Relaxed crystal structures

CrCoB (Pnma), relaxed in PBEsol:
{"group": "Pnma", "cell": {"a": 5.471, "b": 3.071, "c": 6.25}, "sites": [["Cr", "4c", 0.0265, 0.25, 0.6675], ["Co", "4c", 0.1481, 0.25, 0.0591], ["B", "4c", 0.769, 0.25, 0.1308]]}
